Relaxed surfaces of SrYIn (P63/mmc)

Miller indices refer to the conventional cell with roughly a = 5.5 Å, c = 7.2 Å. A slab's termination, or an adsorbate's site, needn't be the most stable one. Unless it was free, the lattice is the bulk crystal's, which may come from another functional.

A (10-12) slab (6 In, 6 Sr and 6 Y atoms), relaxed in RPBE with the first 6 atoms held:
18
Lattice="5.6122 0 0 0 12.2358 0 0 0 22.2877" pbc="T T F"
Y 2.806 4.355 10.652
In 0 10.473 10.652
Sr 2.806 0.652 11.144
Sr 0 6.77 11.144
In 0 3.068 11.636
Y 2.806 9.186 11.636
Sr 2.806 10.977 7.526
Sr 0 4.59 7.75
In 2.806 2.294 8.116
Y 0 8.595 8.224
In 2.806 7.151 8.733
Y 0 1.02 8.949
Y 0 0.285 13.339
In 2.806 6.39 13.554
Y 0 4.945 14.064
In 2.806 11.247 14.172
Sr 0 8.951 14.538
Sr 2.806 2.563 14.762

A (10-12) slab with N added as an adsorbate (6 In, 1 N, 6 Sr and 6 Y atoms), relaxed in RPBE with the first 10 atoms held:
19
Lattice="5.6122 0 0 0 12.2358 0 0 0 22.2877" pbc="T T F"
Sr 2.806 10.977 6.276
Sr 0 4.59 6.5
In 2.806 2.294 6.866
Y 0 8.595 6.974
In 2.806 7.151 7.483
Y 0 1.02 7.699
Y 2.806 4.355 9.402
In 0 10.473 9.402
Sr 2.806 0.652 9.894
Sr 0 6.77 9.894
In 0.004 3.091 9.951
Y 2.806 9.126 10.327
In 2.808 6.361 12.215
Y 0.006 0.839 12.392
Y 5.61 4.544 12.733
In 2.805 11.281 12.855
Sr 5.611 9.063 13.143
N 5.546 2.616 13.597
Sr 2.85 2.546 13.964

A (10-12) slab (6 In, 6 Sr and 6 Y atoms), relaxed in RPBE with the first 10 atoms held:
18
Lattice="5.6122 0 0 0 12.2358 0 0 0 22.2877" pbc="T T F"
Sr 2.806 10.977 6.276
Sr 0 4.59 6.5
In 2.806 2.294 6.866
Y 0 8.595 6.974
In 2.806 7.151 7.483
Y 0 1.02 7.699
Y 2.806 4.355 9.402
In 0 10.473 9.402
Sr 2.806 0.652 9.894
Sr 0 6.77 9.894
In 0 2.945 10.285
Y 2.806 9.149 10.358
Y 0.001 0.244 12.099
In 2.807 6.319 12.28
Y 0 4.814 12.719
In 2.807 11.186 12.913
Sr 0.001 8.879 13.288
Sr 2.807 2.474 13.589

A (10-12) slab (10 In, 10 Sr and 10 Y atoms), relaxed in r2SCAN with the first 6 atoms held:
30
Lattice="5.5205 0 0 0 12.0302 0 0 0 27.9723" pbc="T T F"
Y 2.76 4.271 13.503
In 0 10.286 13.503
Sr 2.76 0.63 13.986
Sr 0 6.646 13.986
In 0 3.005 14.47
Y 2.76 9.02 14.47
Sr 0 2.488 7.422
Sr 2.76 8.243 7.486
In 0 5.867 7.936
Y 2.76 0.178 8.43
In 0 10.684 8.615
Y 2.76 4.887 9.001
Y 0 7.858 10.272
In 2.76 2.138 10.744
Sr 0 4.172 11.121
Sr 2.76 10.096 11.136
Y 0 0.558 11.213
In 2.76 6.762 11.624
In 2.76 6.53 16.349
Y 0 0.703 16.76
Sr 2.76 3.195 16.837
Sr 0 9.119 16.851
In 2.76 11.153 17.228
Y 0 5.434 17.7
Y 2.76 8.404 18.972
In 0 2.607 19.358
Y 2.76 1.083 19.542
In 0 7.424 20.037
Sr 2.76 5.048 20.486
Sr 0 10.804 20.55

A (0001) slab (4 In, 4 Sr and 4 Y atoms), relaxed in r2SCAN with the first 6 atoms held:
12
Lattice="5.5205 0 0 -2.7603 4.7809 0 0 0 28.1761" pbc="T T F"
Sr 0 0 11.35
In 2.76 1.594 13.175
Y 0 3.187 13.175
Sr 0 0 15.001
Y 2.76 1.594 16.826
In 0 3.187 16.826
Sr 0 0 7.533
In 0 3.187 9.438
Y 2.76 1.594 9.901
Sr 0 0 18.808
In 2.76 1.594 20.081
Y 0 3.187 20.184

A (11-24) slab (14 In, 14 Sr and 14 Y atoms), relaxed in r2SCAN with the first 18 atoms held:
42
Lattice="9.5618 0 0 0 13.2364 0 0 0 24.5346" pbc="T T F"
In 3.187 3.02 10.745
Y 6.375 3.02 10.745
Sr 4.781 6.329 10.745
Y 3.187 9.638 10.745
In 6.375 9.638 10.745
Sr 4.781 12.947 10.745
Y 1.594 0.718 12.267
In 7.968 0.718 12.267
Sr 0 4.027 12.267
In 1.594 7.336 12.267
Y 7.968 7.336 12.267
Sr 0 10.645 12.267
Sr 4.781 1.724 13.79
Y 3.187 5.033 13.79
In 6.375 5.033 13.79
Sr 4.781 8.342 13.79
In 3.187 11.652 13.79
Y 6.375 11.652 13.79
Sr 5.144 4.391 7.39
Sr 4.418 11.009 7.39
In 6.091 0.987 7.95
In 3.471 7.605 7.95
Y 3.09 1.328 8.261
Y 6.472 7.946 8.261
Sr 9.174 2.257 8.531
Sr 0.387 8.875 8.531
In 7.993 5.47 9.407
In 1.569 12.088 9.407
Y 1.614 5.536 9.485
Y 7.947 12.154 9.485
Y 7.947 2.518 15.05
Y 1.614 9.136 15.05
In 1.569 2.584 15.128
In 7.993 9.202 15.128
Sr 0.387 5.796 16.003
Sr 9.174 12.414 16.003
Y 3.09 0.107 16.273
Y 6.472 6.725 16.273
In 6.091 0.448 16.585
In 3.471 7.066 16.585
Sr 4.418 3.662 17.145
Sr 5.144 10.281 17.145

A (10-13) slab (10 In, 10 Sr and 10 Y atoms), relaxed in r2SCAN with the first 10 atoms held:
30
Lattice="5.5205 0 0 2.7603 16.0938 0 0 0 26.063" pbc="T T F"
In 5.521 5.324 11.134
Y 2.76 3.904 11.857
Sr 2.76 7.572 12.037
Y 2.76 11.241 12.218
In 5.521 9.821 12.941
Sr 5.521 13.489 13.122
In 2.76 1.064 13.303
Y 2.76 15.737 14.026
Sr 5.521 3.312 14.206
Y 5.521 6.98 14.387
Sr 2.76 15.957 7.645
Sr 2.76 6.333 8.237
Y 5.521 3.827 8.484
In 2.76 2.312 8.683
Sr 5.521 11.953 9.336
In 2.76 9.643 9.371
Y 5.521 8.344 10.04
Y 5.521 15.714 10.386
In 2.76 14.138 10.718
Sr 5.521 1.573 10.99
In 2.76 5.396 14.801
In 2.76 12.812 15.331
Sr 2.76 9.336 15.435
Y 5.521 11.195 15.842
Y 2.76 2.525 16.219
In 5.521 1.196 16.842
Sr 5.521 15.039 16.802
In 5.521 8.207 17.27
Y 2.76 6.749 17.534
Sr 5.521 4.375 18.136
